Relaxed point defects in HgCd16Mg7Zn8O32 (C2/m)

Each is one defect in a periodic cell, named by the atoms that it adds and removes. Nearby atoms may have rearranged, and its site needn't be the most stable one. Unless it was free, the lattice is the bulk crystal's, which may come from another functional.

One interstitial Mg atom (Cd32Hg2Mg15O64Zn16, charge +2), loosely relaxed in r2SCAN:
129
Lattice="-6.3559 6.3735 -9.0026 -6.3559 -6.3735 -9.0026 -12.7401 0 0.0199" pbc="T T T"
Zn -23.768 -1.277 -15.917
O -12.544 0.025 -15.801
O -18.939 -0.024 -15.65
Cd -20.634 1.588 -15.737
Zn -17.484 1.554 -15.728
Cd -14.316 1.558 -15.726
O -22.316 0.032 -15.625
O -15.997 -0.045 -15.624
O -11.018 -1.798 -13.795
O -17.52 -1.482 -13.553
O -17.517 1.402 -13.561
O -10.972 1.466 -13.586
Hg -12.688 -0.07 -13.475
Mg -22.147 0.021 -13.489
Mg -19.057 -0.026 -13.494
Mg -15.957 -0.034 -13.485
Cd -19.072 3.147 -13.471
Cd -15.907 3.138 -13.473
Cd -12.73 3.141 -13.475
Cd -9.529 3.143 -13.481
O -14.471 -1.569 -13.38
O -20.608 -1.421 -13.43
O -20.631 1.435 -13.386
O -14.437 1.506 -13.372
Cd -12.965 -3.237 -13.279
Cd -22.029 -3.1 -13.204
O -9.457 -0.113 -11.4
O -19.216 -0.034 -11.341
O -15.816 -0.04 -11.348
Cd -17.503 1.558 -11.251
Cd -11.138 4.733 -11.253
Zn -7.975 -4.833 -11.159
O -19.243 -3.225 -11.154
Cd -17.506 -1.648 -11.23
Zn -14.374 -1.643 -11.167
Cd -11.141 -1.635 -11.204
Zn -7.915 -1.594 -11.186
O -12.907 -0.064 -11.182
Zn -20.667 1.588 -11.24
Zn -14.345 1.601 -11.213
Cd -11.12 1.551 -11.235
O -12.837 3.129 -11.15
Cd -17.503 4.745 -11.225
Zn -14.314 4.738 -11.248
Zn -7.996 4.707 -11.205
O -15.782 -3.237 -11.114
O -12.818 -3.193 -11.073
O -9.42 3.118 -11.121
O -19.185 3.173 -11.115
O -15.813 3.163 -11.094
O -9.45 -3.23 -11.034
O -14.309 -4.689 -9.068
O -7.959 -1.793 -9.063
Cd -15.821 -0.097 -9.075
Cd -6.443 -0.1 -9.091
O -14.341 1.683 -9.06
O -7.943 1.652 -9.104
O -14.304 4.615 -9.087
O -7.973 4.583 -9.065
O -7.965 -4.672 -9.042
Mg -15.899 -3.242 -8.981
Mg -12.711 -3.231 -8.961
Mg -9.559 -3.243 -8.957
Mg -6.37 -3.245 -8.992
O -14.327 -1.812 -9.036
Cd -12.705 -0.041 -8.983
Cd -9.56 -0.047 -8.996
Mg -12.718 3.144 -8.996
Mg -9.548 3.144 -8.996
Mg -15.883 3.153 -9.001
Mg -6.381 3.151 -9.002
Cd -12.709 6.331 -8.993
Cd -9.558 6.327 -8.98
Cd -6.391 6.345 -9.009
O -17.483 -4.663 -8.931
O -11.143 -4.691 -8.892
O -11.113 -1.784 -8.899
O -17.515 -1.731 -8.872
O -17.514 1.68 -8.922
O -11.113 1.703 -8.94
O -17.48 4.607 -8.873
O -11.139 4.6 -8.932
Zn -17.519 0.897 -7.159
O -9.66 -3.258 -6.854
O -6.383 3.131 -6.883
O -15.886 3.167 -6.922
O -9.662 3.153 -6.87
Zn -17.458 -4.738 -6.767
O -16.032 -3.217 -6.847
O -12.604 -3.211 -6.818
O -6.224 -3.245 -6.826
Zn -11.102 -1.663 -6.767
O -12.563 -0.029 -6.795
Cd -7.976 1.516 -6.751
Zn -11.101 1.583 -6.785
O -12.598 3.134 -6.833
Zn -11.128 4.746 -6.758
Cd -14.259 4.766 -6.753
Mg -4.771 -1.778 -6.726
Cd -14.289 -1.66 -6.722
Cd -7.993 -1.683 -6.73
O -6.279 -0.169 -6.654
Cd -14.311 1.533 -6.732
Cd -7.974 4.754 -6.749
O -16.007 -0.148 -6.612
O -9.656 -0.047 -6.647
Zn -4.734 2.854 -5.959
O -11 -1.598 -4.6
O -4.803 -1.497 -4.589
O -4.835 1.443 -4.587
O -11.014 1.498 -4.58
Hg -12.738 -0.051 -4.478
Mg -9.514 -0.055 -4.495
Mg -6.386 -0.062 -4.487
Mg -3.23 -0.04 -4.481
Cd -12.694 3.156 -4.506
Cd -9.592 3.156 -4.509
O -14.467 -1.588 -4.357
O -7.932 -1.495 -4.402
O -7.959 1.372 -4.417
O -14.491 1.496 -4.395
O -9.467 -0.044 -2.353
O -6.498 -0.016 -2.344
O -3.092 -0.027 -2.343
O -12.923 -0.04 -2.166
Zn -8 1.513 -2.203
Cd -4.787 1.548 -2.219
Cd -11.157 1.559 -2.233
Cd -9.511 -0.015 -0.032

One interstitial Hg atom (Cd32Hg3Mg14O64Zn16, charge +2), loosely relaxed in r2SCAN:
129
Lattice="-6.3559 6.3735 -9.0026 -6.3559 -6.3735 -9.0026 -12.7401 0 0.0199" pbc="T T T"
Cd -25.429 -0.004 -17.967
Cd -19.107 -0.002 -17.99
Cd -15.874 -0.008 -17.986
O -12.513 -0.002 -15.799
Cd -20.743 -1.555 -15.728
Cd -14.24 -1.551 -15.741
Cd -20.743 1.58 -15.731
Zn -17.49 1.584 -15.722
Cd -14.242 1.576 -15.728
Zn -17.502 -1.137 -15.602
O -22.397 -0.004 -15.624
O -19.038 0.075 -15.62
O -15.939 0.055 -15.599
O -10.982 -1.562 -13.576
O -17.53 -1.456 -13.621
O -17.528 1.439 -13.579
O -10.992 1.524 -13.577
Cd -12.689 -3.192 -13.459
Cd -9.533 -3.196 -13.465
Mg -22.237 -0.021 -13.458
Hg -12.717 -0.024 -13.476
Cd -19.115 3.144 -13.473
Cd -15.898 3.193 -13.458
Cd -12.7 3.173 -13.464
Cd -9.556 3.165 -13.473
O -14.46 -1.563 -13.376
O -20.657 -1.46 -13.396
Mg -19.136 0.002 -13.439
Mg -15.919 0.011 -13.43
O -20.674 1.434 -13.374
O -14.445 1.549 -13.346
O -19.204 -0.029 -11.332
O -15.832 -0.029 -11.334
O -9.443 -0.019 -11.339
Cd -17.489 -4.786 -11.192
Zn -14.295 -4.76 -11.223
Cd -11.132 -4.787 -11.221
Zn -7.983 -4.762 -11.181
Zn -20.668 -1.627 -11.235
Cd -17.507 -1.625 -11.247
Zn -14.377 -1.648 -11.199
Cd -11.121 -1.602 -11.202
O -12.89 -0.01 -11.181
Zn -20.659 1.554 -11.249
Cd -17.518 1.576 -11.231
Zn -14.403 1.586 -11.214
Cd -11.131 1.588 -11.247
O -19.19 3.216 -11.164
Cd -11.136 4.754 -11.191
Zn -7.975 4.767 -11.213
O -19.214 -3.201 -11.145
O -15.799 -3.202 -11.126
O -12.808 -3.157 -11.106
O -9.437 -3.182 -11.084
O -15.838 3.196 -11.133
O -12.842 3.18 -11.144
O -9.424 3.189 -11.123
O -14.332 -4.67 -9.089
O -7.946 -4.645 -9.053
O -14.365 -1.788 -9.059
O -7.926 -1.751 -9.061
O -14.413 1.739 -9.114
O -7.879 1.691 -9.14
Mg -12.989 3.187 -9.138
Mg -9.288 3.155 -9.12
O -7.918 4.632 -9.076
O -14.363 4.66 -9.083
Mg -19.076 -3.206 -8.991
Mg -15.937 -3.205 -9.004
Mg -12.783 -3.225 -9.008
Mg -9.488 -3.222 -9.003
Cd -19.063 -0.037 -8.975
Cd -15.94 -0.031 -8.971
Cd -12.809 -0.028 -9.033
Cd -9.456 -0.024 -9.029
O -11.097 1.778 -8.979
Mg -19.034 3.191 -8.995
Mg -15.978 3.185 -9.001
O -11.138 -4.67 -8.873
O -17.487 -4.636 -8.925
O -17.513 -1.756 -8.911
O -17.52 1.716 -8.905
O -17.489 4.627 -8.934
O -11.099 -1.719 -8.822
O -11.161 4.615 -8.694
Zn -11.139 2.956 -7.381
O -9.579 -3.291 -6.875
O -16.073 -3.233 -6.861
O -13.108 -0.004 -6.854
O -16.083 3.201 -6.861
O -9.366 3.173 -6.908
Zn -17.472 -4.782 -6.759
O -12.682 -3.258 -6.85
O -6.199 -3.246 -6.829
Zn -11.113 -2.073 -6.826
O -12.883 3.167 -6.82
O -6.191 3.232 -6.835
Zn -17.467 4.755 -6.752
Cd -14.459 -1.706 -6.729
Cd -7.832 -1.701 -6.727
Zn -4.771 -1.612 -6.725
Cd -14.53 1.631 -6.723
Cd -7.741 1.632 -6.735
Zn -4.765 1.564 -6.727
O -16.093 -0.042 -6.6
O -6.183 -0.039 -6.633
Hg -11.127 0.522 -6.619
O -9.161 0.005 -6.517
O -11.02 -1.559 -4.811
O -4.792 -1.476 -4.53
Mg -6.316 -0.023 -4.456
Mg -3.254 -0.023 -4.464
O -4.785 1.437 -4.545
Cd -12.741 3.162 -4.48
Cd -9.527 3.151 -4.516
O -14.482 -1.579 -4.364
O -7.886 -1.481 -4.363
Hg -12.791 -0.051 -4.379
Mg -9.323 -0.001 -4.39
O -10.98 1.521 -4.444
O -14.474 1.526 -4.314
O -7.857 1.457 -4.31
O -9.458 -0.059 -2.345
O -6.456 -0.033 -2.282
O -3.1 -0.035 -2.296
Cd -11.151 -1.598 -2.244
Zn -7.976 -1.587 -2.242
O -12.919 -0.009 -2.128
Cd -9.574 -0.006 0.005

One interstitial Cd atom (Cd33Hg2Mg14O64Zn16, charge +2), loosely relaxed in r2SCAN:
129
Lattice="-6.3559 6.3735 -9.0026 -6.3559 -6.3735 -9.0026 -12.7401 0 0.0199" pbc="T T T"
Zn -23.762 -1.319 -15.939
O -12.537 -0.02 -15.806
O -18.927 -0.036 -15.65
Cd -20.596 1.545 -15.74
Cd -14.351 1.516 -15.73
Zn -17.486 1.558 -15.731
O -16.004 -0.058 -15.622
O -22.327 0.009 -15.629
O -11.016 -1.793 -13.749
O -17.52 -1.481 -13.566
O -17.517 1.398 -13.57
O -10.975 1.487 -13.606
Hg -12.689 -0.065 -13.484
Mg -22.152 0.015 -13.493
Mg -19.06 -0.027 -13.491
Mg -15.955 -0.036 -13.483
Cd -19.076 3.145 -13.479
Cd -15.904 3.135 -13.48
Cd -12.742 3.135 -13.464
Cd -9.516 3.134 -13.469
O -14.476 -1.569 -13.385
O -20.605 -1.418 -13.439
O -20.63 1.43 -13.388
O -14.441 1.5 -13.367
Cd -12.972 -3.229 -13.261
Cd -22.021 -3.088 -13.186
O -9.451 -0.104 -11.399
O -15.813 -0.042 -11.354
Cd -17.507 -1.656 -11.273
O -19.219 -0.037 -11.346
Cd -17.504 1.555 -11.264
Zn -7.975 -4.837 -11.161
O -19.249 -3.238 -11.162
Zn -14.377 -1.638 -11.165
Cd -11.14 -1.626 -11.202
Zn -7.906 -1.594 -11.179
O -12.906 -0.056 -11.185
Zn -20.668 1.581 -11.243
Zn -14.343 1.6 -11.217
Cd -11.121 1.553 -11.238
Cd -17.506 4.74 -11.237
Zn -14.317 4.738 -11.246
Cd -11.14 4.739 -11.209
Zn -7.997 4.708 -11.201
O -15.773 -3.247 -11.128
O -12.816 -3.177 -11.063
O -12.839 3.127 -11.146
O -9.418 3.118 -11.119
O -19.192 3.164 -11.126
O -15.809 3.159 -11.103
O -9.451 -3.212 -11.02
O -14.298 -4.7 -9.083
O -7.977 -4.689 -9.057
O -7.947 -1.792 -9.052
Cd -15.82 -0.084 -9.085
Cd -6.443 -0.091 -9.1
O -14.339 1.691 -9.06
O -7.946 1.657 -9.106
O -14.303 4.612 -9.085
O -7.973 4.578 -9.063
Mg -15.877 -3.264 -9.01
Mg -6.39 -3.273 -9.02
Mg -12.71 -3.228 -8.96
Mg -9.559 -3.242 -8.955
O -17.513 -1.752 -8.995
O -14.334 -1.805 -9.031
Cd -12.708 -0.037 -8.983
Cd -9.557 -0.045 -8.991
Mg -12.72 3.141 -8.998
Mg -9.547 3.141 -8.999
Mg -6.379 3.149 -9.011
Mg -15.883 3.155 -9.013
Cd -12.71 6.33 -8.992
Cd -9.558 6.323 -8.976
Cd -6.39 6.34 -9.013
O -17.485 -4.671 -8.94
O -11.143 -4.691 -8.886
O -11.111 -1.777 -8.894
O -17.512 1.664 -8.937
O -11.113 1.703 -8.941
O -17.482 4.596 -8.906
O -11.141 4.597 -8.917
Zn -17.52 0.921 -7.156
O -15.921 -3.331 -6.884
O -9.664 -3.257 -6.857
O -6.355 3.145 -6.89
O -15.916 3.202 -6.932
O -9.667 3.154 -6.873
Zn -17.452 -4.785 -6.785
O -6.318 -3.366 -6.846
O -12.598 -3.206 -6.82
Zn -11.102 -1.661 -6.766
O -12.559 -0.026 -6.795
Zn -11.102 1.571 -6.787
O -12.592 3.136 -6.835
Zn -11.123 4.743 -6.754
Cd -14.258 4.765 -6.752
Cd -4.761 -1.775 -6.714
Cd -14.282 -1.652 -6.724
Cd -7.996 -1.679 -6.728
Cd -14.294 1.582 -6.725
Cd -7.997 1.554 -6.745
Cd -7.968 4.747 -6.748
O -15.927 -0.014 -6.587
O -9.659 -0.045 -6.643
O -6.355 -0.046 -6.636
Zn -4.73 2.857 -5.919
O -11.002 -1.601 -4.6
O -11.019 1.499 -4.584
O -4.835 1.456 -4.559
O -4.812 -1.45 -4.459
Hg -12.741 -0.052 -4.484
Mg -9.519 -0.054 -4.495
Mg -6.401 -0.035 -4.451
Cd -12.693 3.157 -4.504
Cd -9.595 3.155 -4.507
O -14.486 -1.582 -4.367
O -7.927 -1.492 -4.406
Mg -3.22 -0.01 -4.442
O -7.969 1.384 -4.398
O -14.476 1.515 -4.364
O -9.473 -0.052 -2.357
O -6.512 -0.005 -2.325
O -3.085 -0.017 -2.321
O -12.918 -0.054 -2.173
Zn -8.005 1.51 -2.201
Cd -11.158 1.554 -2.241
Cd -4.788 1.557 -2.206
Cd -9.511 -0.021 -0.037

One interstitial Zn atom (Cd32Hg2Mg14O64Zn17, charge +2), loosely relaxed in r2SCAN:
129
Lattice="-6.3559 6.3735 -9.0026 -6.3559 -6.3735 -9.0026 -12.7401 0 0.0199" pbc="T T T"
Zn -23.8 -1.454 -15.776
O -12.552 -0.002 -15.813
Zn -23.799 1.459 -15.777
Cd -20.592 -1.553 -15.739
Zn -17.484 -1.588 -15.729
Cd -14.366 -1.549 -15.743
Cd -14.365 1.547 -15.741
Cd -20.595 1.555 -15.739
Zn -17.483 1.587 -15.729
O -22.326 0 -15.645
O -18.92 0.001 -15.641
O -16.03 0 -15.612
O -10.994 -1.57 -13.671
O -10.993 1.566 -13.665
Cd -22.237 -3.161 -13.463
Cd -19.065 -3.153 -13.461
Cd -15.93 -3.163 -13.47
Cd -12.756 -3.18 -13.487
O -17.527 -1.435 -13.528
Mg -22.192 0 -13.479
Mg -19.074 -0.001 -13.45
Hg -12.725 -0.001 -13.471
O -17.527 1.433 -13.529
Cd -22.236 3.159 -13.463
Cd -19.066 3.153 -13.463
Cd -15.931 3.162 -13.472
Cd -12.757 3.177 -13.486
O -14.462 -1.538 -13.362
O -20.641 -1.436 -13.388
Mg -15.973 -0.001 -13.448
O -20.64 1.436 -13.387
O -14.461 1.539 -13.36
O -9.46 -0.002 -11.38
O -19.214 -0.003 -11.282
O -15.833 -0.001 -11.284
Cd -17.506 -4.775 -11.222
Zn -14.341 -4.755 -11.232
Zn -7.966 -4.724 -11.173
O -12.823 -3.172 -11.175
Cd -17.512 -1.592 -11.196
Zn -14.363 -1.601 -11.183
Cd -11.135 -1.588 -11.245
Zn -7.951 -1.576 -11.231
O -12.905 0.002 -11.171
Cd -17.513 1.591 -11.199
Zn -14.362 1.601 -11.183
Cd -11.133 1.589 -11.243
Zn -7.95 1.573 -11.233
O -12.823 3.175 -11.175
Zn -7.967 4.726 -11.175
Cd -17.507 4.775 -11.222
Zn -14.34 4.754 -11.233
O -19.194 -3.185 -11.107
O -15.814 -3.184 -11.091
O -9.449 -3.178 -11.134
O -19.194 3.186 -11.11
O -15.815 3.185 -11.094
O -9.448 3.18 -11.135
O -14.283 -4.664 -9.101
O -7.995 -4.643 -9.072
O -14.327 -1.762 -9.055
O -7.958 -1.738 -9.082
O -7.959 1.735 -9.087
O -14.327 1.76 -9.055
O -7.994 4.64 -9.074
O -14.282 4.662 -9.099
Mg -15.834 -3.235 -9.024
Mg -12.698 -3.193 -9.006
Mg -9.569 -3.197 -9.004
Mg -6.436 -3.227 -9.036
Cd -12.719 -0.002 -8.982
Cd -9.545 -0.002 -8.999
Cd -6.392 -0.001 -8.973
Mg -15.828 3.235 -9.029
Mg -12.696 3.194 -9.007
Mg -9.571 3.197 -9.005
Mg -6.44 3.225 -9.042
O -17.482 -4.618 -8.881
O -11.142 -4.65 -8.933
O -11.114 -1.749 -8.934
Cd -15.88 -0.002 -8.946
O -11.115 1.749 -8.931
O -17.48 4.614 -8.879
O -11.142 4.651 -8.932
O -17.512 -1.719 -8.82
O -17.513 1.721 -8.829
O -15.91 -3.281 -6.885
O -6.352 -3.292 -6.854
O -9.678 -3.226 -6.871
Zn -17.505 -2.226 -6.904
Zn -17.501 2.244 -6.924
O -9.68 3.223 -6.872
O -15.9 3.277 -6.884
O -6.358 3.283 -6.852
O -12.58 -3.198 -6.833
Zn -11.093 -1.615 -6.786
O -12.533 -0.004 -6.797
Zn -11.093 1.611 -6.785
O -12.579 3.196 -6.832
Cd -14.229 -1.657 -6.733
Cd -8.038 -1.656 -6.738
Cd -14.224 1.652 -6.733
Cd -8.042 1.653 -6.739
O -15.708 0.002 -6.551
O -9.667 -0.001 -6.638
O -6.54 0.001 -6.622
Zn -4.764 0.013 -6.147
O -4.8 -1.441 -4.746
O -4.798 1.434 -4.723
O -11.01 -1.567 -4.593
O -11.008 1.564 -4.591
Hg -12.697 -0.001 -4.49
Mg -9.555 -0.001 -4.491
O -7.977 -1.472 -4.368
Mg -6.6 -0.001 -4.366
O -7.977 1.472 -4.366
O -14.418 -1.591 -4.301
Mg -15.692 0.001 -4.324
O -14.416 1.592 -4.298
O -6.464 -0.004 -2.356
Cd -4.783 -1.605 -2.267
O -9.471 -0.002 -2.343
O -3.115 -0.003 -2.345
Cd -4.785 1.602 -2.265
O -12.917 0 -2.165
Cd -9.526 0 -0.014
Cd -6.344 0 -0.009
Cd -3.216 0 0.004
Cd -0.014 -0.001 -0.003

O in place of one Mg atom (Cd32Hg2Mg13O65Zn16, charge -2), loosely relaxed in r2SCAN:
128
Lattice="-6.3559 6.3735 -9.0026 -6.3559 -6.3735 -9.0026 -12.7401 0 0.0199" pbc="T T T"
O -22.538 0.027 -15.944
O -12.642 0.006 -15.857
Zn -17.506 -1.556 -15.725
Cd -14.313 -1.59 -15.746
O -18.977 0.01 -15.619
O -16.023 0.016 -15.646
Cd -20.793 1.476 -15.608
O -21.404 -1.188 -13.819
O -11.315 -1.781 -13.684
O -11.176 1.757 -13.67
O -17.471 -1.422 -13.556
O -17.451 1.464 -13.573
Cd -15.914 -3.159 -13.489
Mg -15.916 0.007 -13.477
Hg -12.616 0.015 -13.513
Mg -19.018 0.105 -13.455
Cd -22.226 3.097 -13.471
O -14.466 -1.52 -13.388
O -14.432 1.536 -13.389
O -20.458 1.603 -13.352
O -20.211 -1.445 -12.982
Cd -11.087 -1.545 -11.345
O -15.783 0.007 -11.316
Zn -20.683 1.537 -11.274
Cd -11.081 1.561 -11.317
Cd -17.503 -4.759 -11.242
Zn -14.312 -4.753 -11.216
Cd -11.155 -4.757 -11.248
Zn -7.999 -4.716 -11.212
Cd -17.525 -1.575 -11.232
Zn -14.339 -1.598 -11.211
O -12.88 0.005 -11.172
O -19.105 0.11 -11.229
Cd -17.476 1.648 -11.23
Zn -14.319 1.607 -11.209
Zn -14.293 4.775 -11.245
Zn -8.002 4.75 -11.217
O -19.176 -3.225 -11.104
O -15.783 -3.195 -11.112
O -12.846 -3.171 -11.121
O -9.455 -3.167 -11.122
Zn -8.011 -1.558 -11.104
O -9.405 0.017 -11.123
O -15.775 3.216 -11.126
O -12.83 3.17 -11.143
O -9.443 3.181 -11.12
O -19.205 3.266 -11.127
O -7.998 -4.621 -9.074
O -7.927 -1.744 -9.067
O -14.337 1.752 -9.053
O -7.944 1.761 -9.065
O -14.306 4.638 -9.106
O -8.004 4.649 -9.074
Cd -9.555 -6.364 -8.991
Cd -12.737 -6.347 -8.975
O -17.519 -4.583 -8.958
O -14.309 -4.641 -9.042
Mg -19.087 -3.186 -8.983
Mg -15.914 -3.187 -8.971
Mg -12.744 -3.179 -8.981
Mg -9.566 -3.186 -8.999
O -14.343 -1.74 -9.044
Cd -15.918 0.003 -8.979
Cd -12.72 -0.003 -8.998
Cd -6.35 0.029 -8.98
Mg -15.936 3.182 -8.998
Mg -12.725 3.185 -9.017
Mg -9.551 3.196 -9.009
Mg -6.376 3.203 -9.021
O -17.516 4.607 -8.969
O -11.153 -4.641 -8.908
O -11.129 -1.753 -8.945
O -17.497 -1.709 -8.899
Cd -9.564 0.027 -8.934
O -17.497 1.73 -8.915
O -11.144 1.783 -8.927
O -11.168 4.669 -8.917
O -16.021 -3.18 -6.859
O -9.658 -3.185 -6.878
O -6.266 -3.172 -6.89
O -16.062 3.143 -6.907
O -9.684 3.21 -6.871
O -6.285 3.178 -6.913
Zn -17.488 -4.773 -6.772
Cd -7.958 -4.77 -6.753
O -12.625 -3.167 -6.836
Zn -11.122 -1.634 -6.819
Cd -7.944 -1.592 -6.761
O -12.556 0.022 -6.799
Cd -7.961 1.612 -6.769
Zn -4.792 1.624 -6.767
Zn -11.125 1.654 -6.809
O -12.646 3.207 -6.823
Zn -17.474 4.781 -6.758
Cd -14.38 4.809 -6.845
Zn -11.172 -4.767 -6.736
Cd -14.338 -1.622 -6.735
Zn -4.758 -1.617 -6.729
O -6.241 0.006 -6.656
Cd -14.351 1.613 -6.743
O -16.014 -0.002 -6.619
O -9.651 0.001 -6.647
O -10.986 -1.533 -4.616
O -4.806 -1.424 -4.572
O -4.817 1.411 -4.574
O -10.995 1.544 -4.62
Cd -9.527 -3.189 -4.502
Cd -12.677 -3.125 -4.489
Cd -6.407 -3.116 -4.505
Hg -12.771 0.005 -4.497
Mg -9.505 0.005 -4.512
Mg -6.362 -0.001 -4.502
Mg -3.256 -0.007 -4.495
Cd -12.686 3.141 -4.498
Cd -6.485 3.1 -4.5
Cd -3.273 3.199 -4.528
O -14.509 -1.523 -4.373
O -7.939 -1.424 -4.422
O -7.96 1.418 -4.433
O -14.492 1.602 -4.373
O -9.461 0.008 -2.383
Cd -4.784 -1.603 -2.258
O -6.514 0.01 -2.33
O -3.108 0.017 -2.34
Cd -11.151 -1.581 -2.246
O -12.933 0.026 -2.199
Cd -9.581 0.023 -0.097
Cd -12.739 0.008 -0.006

O in place of one Mg atom (Cd32Hg2Mg13O65Zn16, charge -1, atomic moments summing to 0.9 μB), loosely relaxed in r2SCAN:
128
Lattice="-6.3559 6.3735 -9.0026 -6.3559 -6.3735 -9.0026 -12.7401 0 0.0199" pbc="T T T"
O -22.51 0.019 -15.933
O -12.627 0 -15.865
Zn -17.511 -1.558 -15.73
O -18.992 -0.001 -15.606
O -16.024 0.012 -15.646
Cd -20.778 1.507 -15.629
O -21.44 -1.225 -13.767
O -11.295 -1.727 -13.684
O -11.19 1.701 -13.663
O -17.436 1.466 -13.574
Cd -15.906 -3.158 -13.491
O -17.475 -1.43 -13.548
Mg -15.921 0.007 -13.481
Hg -12.669 0.009 -13.52
Mg -18.997 0.124 -13.462
Cd -22.245 3.088 -13.477
O -14.441 -1.507 -13.396
O -14.406 1.518 -13.396
O -20.471 1.589 -13.363
O -20.253 -1.419 -12.986
Cd -11.09 -1.54 -11.312
O -15.774 0.008 -11.319
O -19.109 0.094 -11.258
Zn -20.687 1.536 -11.277
Cd -11.082 1.556 -11.306
Cd -11.139 4.77 -11.256
Cd -17.501 -4.757 -11.246
Zn -14.314 -4.754 -11.214
Cd -11.159 -4.766 -11.229
Zn -8.004 -4.721 -11.213
Cd -17.511 -1.575 -11.226
Zn -14.334 -1.598 -11.185
O -12.874 -0.001 -11.169
Cd -17.475 1.645 -11.229
Zn -14.317 1.61 -11.194
Zn -8 4.742 -11.224
Zn -14.291 4.773 -11.248
O -19.187 -3.208 -11.127
O -15.778 -3.187 -11.124
O -12.838 -3.164 -11.13
O -9.459 -3.161 -11.13
Zn -8.013 -1.564 -11.072
O -9.398 0.01 -11.116
O -15.772 3.208 -11.138
O -12.826 3.163 -11.148
O -9.445 3.173 -11.133
O -19.202 3.256 -11.134
O -7.995 -4.622 -9.083
O -7.923 -1.746 -9.054
O -7.94 1.759 -9.065
O -14.306 4.64 -9.118
O -8.003 4.647 -9.087
Cd -12.74 -6.35 -8.977
Cd -9.556 -6.367 -8.996
O -17.517 -4.584 -8.962
O -14.307 -4.638 -9.046
Mg -19.085 -3.185 -8.982
Mg -15.914 -3.186 -8.97
Mg -12.742 -3.178 -8.974
Mg -9.568 -3.186 -8.992
O -14.343 -1.739 -9.036
Cd -15.915 0.004 -8.976
Cd -12.718 0.002 -8.985
Cd -6.354 0.029 -8.986
O -14.338 1.754 -9.048
Mg -15.932 3.188 -9.005
Mg -12.725 3.188 -9.017
Mg -9.552 3.193 -9.013
Mg -6.376 3.2 -9.027
O -17.517 4.61 -8.981
O -11.153 -4.645 -8.9
O -11.13 -1.751 -8.928
O -17.499 -1.706 -8.9
Cd -9.565 0.031 -8.922
O -17.496 1.73 -8.912
O -11.146 1.784 -8.915
O -11.168 4.67 -8.914
O -9.651 -3.187 -6.87
O -6.263 -3.178 -6.885
O -16.059 3.165 -6.897
O -9.683 3.214 -6.863
O -6.276 3.178 -6.902
Cd -14.381 4.815 -6.856
Zn -17.484 -4.779 -6.776
Cd -7.957 -4.77 -6.769
O -16.028 -3.179 -6.848
O -12.626 -3.172 -6.831
Zn -11.119 -1.632 -6.802
Cd -7.942 -1.591 -6.754
O -12.562 0.027 -6.787
Zn -17.528 1.607 -6.764
Cd -7.961 1.61 -6.769
Zn -11.123 1.654 -6.802
O -12.659 3.221 -6.807
Zn -17.486 4.788 -6.805
Cd -7.962 4.781 -6.769
Zn -11.165 -4.763 -6.739
Cd -14.338 -1.617 -6.727
Zn -4.761 -1.613 -6.734
O -6.237 0.007 -6.654
Cd -14.35 1.615 -6.742
O -16.013 0.005 -6.617
O -9.647 0.002 -6.643
O -10.984 -1.54 -4.615
O -4.799 -1.429 -4.573
O -4.814 1.424 -4.571
O -10.998 1.55 -4.619
Cd -9.516 -3.191 -4.502
Cd -12.683 -3.123 -4.487
Cd -6.392 -3.118 -4.507
Hg -12.774 0.006 -4.499
Mg -9.507 0.005 -4.512
Mg -6.365 -0.003 -4.5
Mg -3.252 -0.011 -4.494
Cd -12.676 3.141 -4.493
Cd -6.479 3.105 -4.502
Cd -3.33 3.164 -4.534
O -14.511 -1.528 -4.374
O -7.936 -1.428 -4.419
O -7.959 1.43 -4.431
O -14.501 1.642 -4.376
O -9.462 0.011 -2.385
Cd -11.148 -1.582 -2.258
O -6.512 0.013 -2.336
O -3.107 0.02 -2.346
O -12.934 0.03 -2.212
Cd -9.577 0.024 -0.101
Cd -12.742 0.009 -0.021
